Relaxed point defects in IrGe (Pnma)

Each is one defect in a periodic cell, named by the atoms that it adds and removes. Nearby atoms may have rearranged, and its site needn't be the most stable one. Unless it was free, the lattice is the bulk crystal's, which may come from another functional.

One interstitial B atom (BGe8Ir8), relaxed in r2SCAN with the lattice free:
17
Lattice="11.3023 0 0.1237 16.9534 3.6125 0.1855 17.022 -0.0001 6.5148" pbc="T T T"
Ge 18.605 2.672 0.678
Ge 24.16 2.672 0.771
Ir 11.208 0.771 1.443
Ir 16.86 0.961 1.504
Ir 19.695 0.717 2.148
Ir 14.044 1.015 2.086
B 19.683 2.672 2.615
Ge 21.832 2.672 2.962
Ge 27.158 2.672 3.081
Ge 17.99 0.867 3.956
Ge 23.641 0.864 4.018
Ir 31.126 2.672 4.803
Ir 25.425 2.672 4.852
Ir 28.255 2.672 5.371
Ir 33.892 2.672 5.442
Ge 20.845 0.877 6.102
Ge 26.496 0.854 6.164
